Relaxed point defects in Li5SiGa11Sb6Se12 (P1)

Each is one defect in a periodic cell, named by the atoms that it adds and removes. Nearby atoms may have rearranged, and its site needn't be the most stable one. Unless it was free, the lattice is the bulk crystal's, which may come from another functional.

One Se vacancy (Ga22Li10Sb12Se23Si2, charge +2), relaxed in r2SCAN+rVV10:
69
Lattice="-6.159 -10.6724 0.0025 -0.0009 -0.0026 13.609 -12.2628 -0.0302 -6.8037" pbc="T T T"
Sb -10.078 -1.322 -4.466
Se -14.22 -8.28 -4.335
Se -12.279 -4.87 -4.347
Ga -16.207 -9.446 -3.713
Ga -12.288 -2.572 -3.674
Li -14.358 -5.947 -3.39
Si -8.035 -2.506 -3.393
Li -10.255 -5.965 -3.325
Sb -16.291 -9.506 -1.076
Sb -8.28 -9.503 -1.08
Se -7.93 -2.24 -1.108
Sb -12.271 -2.527 -1.045
Se -6.158 -5.857 -0.923
Se -4.338 -2.273 -0.937
Se -14.226 -5.956 -0.8
Se -10.273 -5.894 -0.755
Ga -6.142 -8.172 -0.264
Ga -10.043 -1.352 -0.303
Ga -2.253 -1.335 -0.256
Li -8.132 -4.571 0
Li -4.117 -4.632 0.032
Ga -12.274 -4.865 0.137
Ga -14.654 -8.011 0.218
Ga -9.872 -7.981 0.231
Sb -10.084 -1.324 2.346
Sb -6.155 -8.175 2.366
Sb -2.203 -1.277 2.36
Se -14.208 -8.332 2.492
Se -10.331 -8.271 2.509
Se -12.282 -4.872 2.518
Se -6.236 -1.41 2.49
Se -4.151 -4.709 2.616
Se -8.122 -4.629 2.652
Ga -16.257 -9.48 3.172
Ga -8.291 -9.465 3.176
Ga -12.294 -2.548 3.162
Si -8.024 -2.457 3.432
Li -14.335 -5.979 3.52
Li -10.194 -5.896 3.518
Ga -6.102 -5.784 3.471
Ga -4.256 -2.471 3.503
Li -12.275 -9.763 3.59
Se -7.982 -2.315 5.719
Sb -16.23 -9.445 5.786
Sb -8.322 -9.435 5.783
Sb -12.277 -2.514 5.778
Se -6.128 -5.842 5.881
Se -4.294 -2.283 5.88
Se -14.289 -5.927 6.047
Se -10.25 -5.92 6.052
Se -12.278 -9.48 6.17
Ga -6.18 -8.155 6.54
Ga -10.06 -1.302 6.483
Ga -2.224 -1.282 6.523
Ga -14.185 -8.181 6.84
Ga -10.363 -8.181 6.837
Ga -12.272 -4.904 6.844
Li -4.099 -4.62 6.847
Li -8.173 -4.659 6.854
Li -12.29 -9.845 8.867
Sb -6.161 -8.185 9.168
Se -6.226 -1.648 9.168
Sb -2.204 -1.283 9.152
Se -10.341 -8.27 9.273
Se -4.116 -4.78 9.437
Se -8.179 -4.702 9.506
Ga -8.349 -9.44 9.894
Ga -6.11 -5.8 10.278
Ga -4.231 -2.522 10.3

One Se vacancy (Ga22Li10Sb12Se23Si2), relaxed in r2SCAN+rVV10:
69
Lattice="-6.159 -10.6724 0.0025 -0.0009 -0.0026 13.609 -12.2628 -0.0302 -6.8037" pbc="T T T"
Sb -10.068 -1.289 -4.464
Se -14.259 -8.231 -4.362
Se -12.274 -4.834 -4.363
Ga -12.289 -2.527 -3.682
Ga -16.198 -9.434 -3.6
Si -8.042 -2.517 -3.391
Li -14.308 -5.924 -3.279
Li -10.28 -5.929 -3.224
Sb -12.243 -2.446 -1.058
Se -7.977 -2.345 -1.103
Sb -15.916 -9.371 -0.976
Sb -8.63 -9.381 -0.987
Se -6.171 -5.87 -0.91
Se -4.323 -2.324 -0.935
Se -14.195 -6.022 -0.726
Se -10.299 -6.022 -0.677
Ga -6.342 -8.197 -0.257
Ga -10.016 -1.23 -0.347
Ga -2.284 -1.233 -0.299
Ga -12.253 -4.831 0.013
Li -8.224 -4.69 0.008
Li -4.103 -4.673 0.046
Ga -13.57 -8.279 0.065
Ga -10.937 -8.294 0.082
Sb -10.077 -1.303 2.326
Sb -2.204 -1.25 2.337
Sb -6.166 -8.197 2.383
Se -12.292 -4.817 2.445
Se -14.139 -8.383 2.497
Se -10.413 -8.343 2.526
Se -6.229 -1.4 2.531
Se -4.129 -4.72 2.641
Se -8.119 -4.638 2.672
Ga -16.193 -9.445 3.131
Ga -12.287 -2.528 3.148
Ga -8.357 -9.428 3.154
Li -14.296 -6.03 3.434
Li -10.257 -5.964 3.427
Si -8.032 -2.456 3.428
Ga -6.094 -5.802 3.481
Ga -4.232 -2.466 3.504
Li -12.284 -9.71 3.648
Se -8.012 -2.311 5.721
Sb -16.332 -9.407 5.758
Sb -8.224 -9.391 5.776
Sb -12.304 -2.464 5.77
Se -6.114 -5.846 5.897
Se -4.248 -2.306 5.888
Se -14.281 -5.921 5.999
Se -10.273 -5.894 5.999
Se -12.271 -9.476 6.224
Ga -10.077 -1.256 6.478
Ga -2.208 -1.233 6.525
Ga -5.977 -8.177 6.551
Ga -14.228 -8.176 6.82
Ga -10.32 -8.157 6.819
Ga -12.286 -4.867 6.824
Li -8.187 -4.676 6.829
Li -4.028 -4.684 6.841
Li -12.289 -9.768 8.888
Sb -6.16 -8.211 9.188
Se -6.229 -1.606 9.211
Sb -2.211 -1.254 9.162
Se -10.306 -8.207 9.251
Se -4.127 -4.788 9.442
Se -8.183 -4.709 9.493
Ga -8.37 -9.434 10.004
Ga -6.116 -5.822 10.285
Ga -4.225 -2.532 10.301

One Se vacancy (Ga22Li10Sb12Se23Si2, charge -2), loosely relaxed in r2SCAN+rVV10:
69
Lattice="-6.159 -10.6724 0.0025 -0.0009 -0.0026 13.609 -12.2628 -0.0302 -6.8037" pbc="T T T"
Sb -10.082 -1.258 -4.469
Se -12.238 -4.849 -4.38
Se -14.213 -8.306 -4.315
Ga -12.28 -2.539 -3.681
Ga -16.285 -9.366 -3.626
Li -10.196 -5.959 -3.366
Li -14.346 -5.932 -3.397
Si -8.026 -2.472 -3.425
Li -12.286 -9.641 -3.294
Se -8.012 -2.392 -1.14
Sb -16.369 -9.391 -1
Sb -8.298 -9.428 -0.998
Sb -12.285 -2.53 -1.047
Se -6.146 -5.847 -0.937
Se -4.246 -2.359 -0.944
Se -14.296 -6.052 -0.806
Se -10.32 -6.04 -0.79
Se -12.286 -9.603 -0.697
Ga -10.067 -1.256 -0.38
Ga -2.208 -1.285 -0.278
Ga -6.156 -8.148 -0.134
Li -8.255 -4.718 -0.063
Ga -14.189 -8.355 0.008
Ga -12.313 -4.939 -0.013
Ga -10.427 -8.319 0.064
Li -4.062 -4.704 0.075
Sb -10.107 -1.236 2.305
Se -12.336 -4.855 2.416
Sb -2.19 -1.228 2.353
Se -14.239 -8.32 2.46
Se -10.345 -8.297 2.494
Sb -6.177 -7.96 2.489
Se -8.27 -4.565 2.499
Se -6.249 -1.415 2.515
Se -4.171 -4.749 2.629
Ga -12.279 -2.542 3.102
Ga -16.277 -9.398 3.184
Ga -8.272 -9.387 3.177
Si -8.093 -2.474 3.345
Li -10.247 -5.911 3.417
Ga -4.231 -2.523 3.445
Li -12.303 -9.66 3.499
Li -14.36 -5.992 3.461
Ga -6.233 -5.525 4.046
Sb -12.261 -2.535 5.741
Se -8.042 -2.411 5.666
Sb -16.242 -9.423 5.814
Sb -8.159 -9.376 5.803
Se -4.276 -2.379 5.851
Se -14.223 -6.016 6.042
Se -10.215 -6.021 6.012
Se -12.256 -9.579 6.098
Ga -6.125 -7.534 6.368
Ga -10.06 -1.295 6.473
Ga -2.245 -1.241 6.488
Li -8.053 -4.8 6.655
Ga -10.339 -8.34 6.799
Ga -12.214 -4.932 6.805
Li -4.046 -4.713 6.82
Ga -14.107 -8.298 6.867
Sb -6.176 -8.21 9.075
Sb -2.201 -1.248 9.141
Se -10.334 -8.302 9.258
Se -6.22 -1.412 9.296
Se -4.167 -4.751 9.397
Se -8.105 -4.645 9.366
Ga -8.311 -9.415 9.987
Ga -6.123 -5.888 10.267
Ga -4.231 -2.494 10.277

One Se vacancy (Ga22Li10Sb12Se23Si2, charge -4), loosely relaxed in r2SCAN+rVV10:
69
Lattice="-6.159 -10.6724 0.0025 -0.0009 -0.0026 13.609 -12.2628 -0.0302 -6.8037" pbc="T T T"
Sb -10.031 -1.291 -4.7
Se -14.306 -8.277 -4.32
Se -12.313 -4.797 -4.342
Ga -12.191 -2.454 -3.706
Ga -16.255 -9.56 -3.548
Li -12.417 -9.639 -3.378
Si -8.097 -2.407 -3.402
Li -14.311 -5.946 -3.281
Li -10.264 -5.893 -3.294
Se -8.061 -2.24 -1.112
Sb -12.242 -2.419 -1.044
Sb -16.123 -9.327 -0.937
Sb -8.659 -9.345 -0.925
Se -6.209 -5.812 -0.933
Se -4.562 -2.309 -0.938
Se -14.106 -6.112 -0.789
Se -10.197 -5.837 -0.75
Ga -13.347 -8.598 -0.506
Ga -6.349 -8.188 -0.301
Ga -2.464 -1.259 -0.332
Ga -10.099 -1.162 -0.188
Li -8.188 -4.557 -0.066
Ga -12.249 -4.837 -0.035
Li -4.138 -4.648 0.017
Ga -10.897 -8.095 0.205
Se -14.053 -8.421 2.21
Sb -2.15 -1.219 2.337
Sb -6.137 -8.252 2.364
Se -12.278 -4.805 2.429
Se -6.044 -1.381 2.429
Se -8.023 -4.679 2.542
Sb -10.011 -1.327 2.522
Se -4.11 -4.734 2.635
Se -10.276 -8.217 2.657
Ga -16.071 -9.368 3.107
Ga -8.317 -9.418 3.25
Ga -12.308 -2.523 3.244
Li -14.261 -6.137 3.36
Si -7.774 -2.529 3.369
Li -10.209 -5.851 3.502
Ga -6.069 -5.87 3.463
Ga -4.136 -2.467 3.517
Li -12.268 -9.59 3.55
Se -7.458 -2.551 5.572
Sb -16.398 -9.426 5.738
Sb -8.44 -9.423 5.863
Se -6.169 -5.949 5.879
Sb -12.432 -2.373 5.857
Se -4.165 -2.438 5.913
Se -14.335 -5.956 6.007
Ga -9.844 -1.471 5.984
Se -12.433 -9.495 6.134
Se -10.362 -5.909 6.088
Ga -6.19 -8.309 6.532
Ga -2.201 -1.261 6.582
Li -3.969 -4.871 6.767
Ga -12.386 -4.795 6.828
Li -8.197 -4.695 6.759
Ga -14.347 -8.237 6.858
Ga -10.553 -8.224 6.861
Sb -6.154 -8.211 9.182
Sb -2.224 -1.239 9.223
Se -10.416 -8.259 9.312
Se -6.261 -1.399 9.289
Se -4.135 -4.746 9.427
Se -8.144 -4.615 9.451
Ga -8.38 -9.399 10.069
Ga -6.124 -5.814 10.263
Ga -4.297 -2.481 10.299

One Se vacancy (Ga22Li10Sb12Se23Si2, charge -3, atomic moments summing to 0.6 μB), loosely relaxed in r2SCAN+rVV10:
69
Lattice="-6.159 -10.6724 0.0025 -0.0009 -0.0026 13.609 -12.2628 -0.0302 -6.8037" pbc="T T T"
Sb -10.033 -1.31 -4.669
Se -14.292 -8.245 -4.322
Se -12.312 -4.798 -4.33
Ga -12.204 -2.458 -3.698
Ga -16.208 -9.558 -3.566
Si -8.122 -2.474 -3.393
Li -14.301 -5.943 -3.217
Li -10.3 -5.902 -3.25
Se -8.041 -2.32 -1.101
Sb -12.22 -2.388 -1.039
Sb -15.976 -9.363 -0.938
Sb -8.646 -9.376 -0.941
Se -6.202 -5.82 -0.915
Se -4.583 -2.296 -0.946
Se -14.198 -6.033 -0.671
Se -10.309 -5.932 -0.703
Ga -6.341 -8.181 -0.267
Ga -2.48 -1.285 -0.334
Ga -10.04 -1.193 -0.18
Li -8.243 -4.655 -0.062
Ga -13.536 -8.381 0.036
Ga -12.282 -4.783 0.021
Ga -10.92 -8.237 0.105
Li -4.164 -4.616 0.061
Sb -2.154 -1.224 2.328
Sb -6.124 -8.244 2.394
Se -6.073 -1.394 2.4
Se -14.123 -8.344 2.53
Se -12.292 -4.779 2.467
Sb -10.008 -1.336 2.524
Se -10.357 -8.282 2.583
Se -8.028 -4.7 2.552
Se -4.095 -4.726 2.669
Ga -16.165 -9.412 3.227
Ga -8.338 -9.416 3.195
Ga -12.311 -2.497 3.274
Li -10.225 -5.89 3.442
Si -7.784 -2.546 3.37
Li -14.299 -6.002 3.461
Ga -6.058 -5.855 3.486
Ga -4.149 -2.445 3.507
Li -12.262 -9.694 3.609
Se -7.421 -2.553 5.568
Sb -16.396 -9.483 5.839
Sb -8.328 -9.367 5.815
Se -6.128 -5.918 5.905
Sb -12.422 -2.338 5.882
Se -4.171 -2.316 5.901
Se -14.349 -5.891 6.034
Se -10.34 -5.824 6.026
Ga -9.801 -1.527 6.058
Se -12.364 -9.416 6.203
Ga -6.044 -8.268 6.542
Ga -2.173 -1.203 6.57
Ga -14.355 -8.166 6.846
Ga -10.409 -8.116 6.812
Ga -12.374 -4.766 6.839
Li -8.177 -4.686 6.797
Li -4.043 -4.71 6.827
Li -12.329 -9.751 8.843
Sb -6.149 -8.218 9.199
Se -6.277 -1.583 9.215
Sb -2.225 -1.236 9.215
Se -10.341 -8.198 9.26
Se -4.143 -4.762 9.444
Se -8.188 -4.686 9.485
Ga -8.377 -9.405 10.05
Ga -6.131 -5.823 10.284
Ga -4.286 -2.498 10.304

One Se vacancy (Ga22Li10Sb12Se23Si2, charge +1, atomic moments summing to 0.5 μB), relaxed in r2SCAN+rVV10:
69
Lattice="-6.159 -10.6724 0.0025 -0.0009 -0.0026 13.609 -12.2628 -0.0302 -6.8037" pbc="T T T"
Sb -10.072 -1.306 -4.471
Se -14.244 -8.254 -4.355
Se -12.283 -4.848 -4.36
Ga -12.288 -2.545 -3.688
Ga -16.2 -9.447 -3.648
Si -8.046 -2.52 -3.393
Li -14.325 -5.939 -3.323
Li -10.276 -5.944 -3.287
Sb -12.256 -2.451 -1.064
Se -7.966 -2.324 -1.104
Sb -16.056 -9.413 -1.017
Sb -8.488 -9.421 -1.023
Se -6.165 -5.854 -0.911
Se -4.334 -2.293 -0.936
Se -14.206 -5.975 -0.754
Se -10.309 -5.96 -0.728
Ga -6.259 -8.171 -0.253
Ga -10.022 -1.27 -0.336
Ga -2.271 -1.27 -0.29
Li -8.195 -4.657 0.016
Li -4.105 -4.646 0.039
Ga -13.953 -8.199 0.132
Ga -10.551 -8.194 0.145
Ga -12.264 -4.811 0.052
Sb -10.074 -1.318 2.328
Sb -2.208 -1.268 2.341
Sb -6.163 -8.188 2.382
Se -14.144 -8.369 2.541
Se -12.28 -4.837 2.46
Se -6.229 -1.413 2.508
Se -10.403 -8.327 2.558
Se -4.135 -4.726 2.629
Se -8.126 -4.642 2.667
Ga -16.216 -9.466 3.134
Ga -12.29 -2.536 3.146
Ga -8.331 -9.45 3.15
Si -8.025 -2.462 3.429
Li -14.302 -5.996 3.468
Li -10.236 -5.929 3.472
Ga -6.099 -5.792 3.479
Ga -4.243 -2.48 3.501
Li -12.285 -9.757 3.641
Se -7.998 -2.305 5.718
Sb -16.296 -9.416 5.761
Sb -8.258 -9.4 5.772
Sb -12.293 -2.481 5.765
Se -6.121 -5.837 5.893
Se -4.256 -2.31 5.884
Se -14.284 -5.924 6.015
Se -10.263 -5.9 6.024
Se -12.269 -9.48 6.212
Ga -10.071 -1.271 6.475
Ga -2.218 -1.242 6.524
Ga -6.052 -8.156 6.551
Ga -14.21 -8.177 6.826
Ga -10.335 -8.162 6.83
Ga -12.283 -4.879 6.83
Li -8.183 -4.66 6.839
Li -4.067 -4.667 6.865
Li -12.292 -9.809 8.881
Sb -6.155 -8.199 9.183
Se -6.234 -1.628 9.194
Sb -2.208 -1.266 9.157
Se -10.32 -8.237 9.262
Se -4.119 -4.784 9.45
Se -8.18 -4.712 9.494
Ga -8.356 -9.439 9.958
Ga -6.112 -5.811 10.287
Ga -4.232 -2.524 10.302

One Se vacancy (Ga22Li10Sb12Se23Si2, charge -1, atomic moments summing to 0.6 μB), relaxed in r2SCAN+rVV10:
69
Lattice="-6.159 -10.6724 0.0025 -0.0009 -0.0026 13.609 -12.2628 -0.0302 -6.8037" pbc="T T T"
Sb -10.084 -1.277 -4.477
Se -12.242 -4.855 -4.371
Se -14.226 -8.304 -4.349
Ga -12.288 -2.543 -3.688
Ga -16.251 -9.411 -3.648
Li -14.319 -5.957 -3.379
Si -8.029 -2.457 -3.41
Li -12.297 -9.631 -3.309
Li -10.196 -5.949 -3.345
Sb -8.311 -9.427 -1.051
Sb -12.283 -2.526 -1.057
Se -8.031 -2.355 -1.122
Sb -16.353 -9.361 -1.025
Se -6.146 -5.844 -0.935
Se -4.258 -2.354 -0.937
Se -14.272 -6.022 -0.805
Se -10.28 -5.999 -0.767
Se -12.291 -9.576 -0.721
Ga -10.09 -1.242 -0.362
Ga -2.217 -1.279 -0.299
Ga -6.166 -8.162 -0.224
Ga -14.175 -8.318 0.003
Ga -10.426 -8.293 0.027
Ga -12.287 -4.925 0
Li -8.215 -4.697 0.042
Li -4.089 -4.703 0.13
Sb -10.079 -1.275 2.317
Sb -2.221 -1.282 2.335
Se -14.233 -8.304 2.446
Sb -6.184 -8.12 2.399
Se -12.312 -4.848 2.425
Se -10.349 -8.297 2.458
Se -6.242 -1.436 2.517
Se -8.149 -4.657 2.698
Se -4.214 -4.812 2.754
Ga -16.27 -9.399 3.122
Ga -8.329 -9.447 3.146
Ga -12.277 -2.538 3.109
Li -10.257 -5.94 3.435
Si -8.053 -2.488 3.412
Li -12.303 -9.658 3.481
Li -14.347 -5.977 3.471
Ga -4.256 -2.537 3.492
Ga -6.17 -5.857 3.958
Sb -12.264 -2.531 5.744
Se -8.004 -2.355 5.718
Sb -16.25 -9.423 5.762
Sb -8.214 -9.367 5.767
Se -4.285 -2.31 5.883
Se -10.249 -6.012 6.013
Se -12.275 -9.564 6.078
Se -14.256 -5.99 6.051
Ga -6.173 -7.603 6.264
Ga -10.069 -1.282 6.471
Ga -2.216 -1.234 6.503
Li -8.151 -4.741 6.712
Ga -14.128 -8.282 6.832
Ga -10.376 -8.318 6.801
Ga -12.241 -4.925 6.815
Li -3.954 -4.62 6.857
Sb -6.167 -8.138 9.01
Sb -2.188 -1.229 9.142
Se -10.345 -8.285 9.249
Se -6.228 -1.398 9.304
Se -4.147 -4.72 9.411
Se -8.103 -4.633 9.405
Ga -8.304 -9.381 9.926
Ga -6.105 -5.842 10.266
Ga -4.234 -2.464 10.286
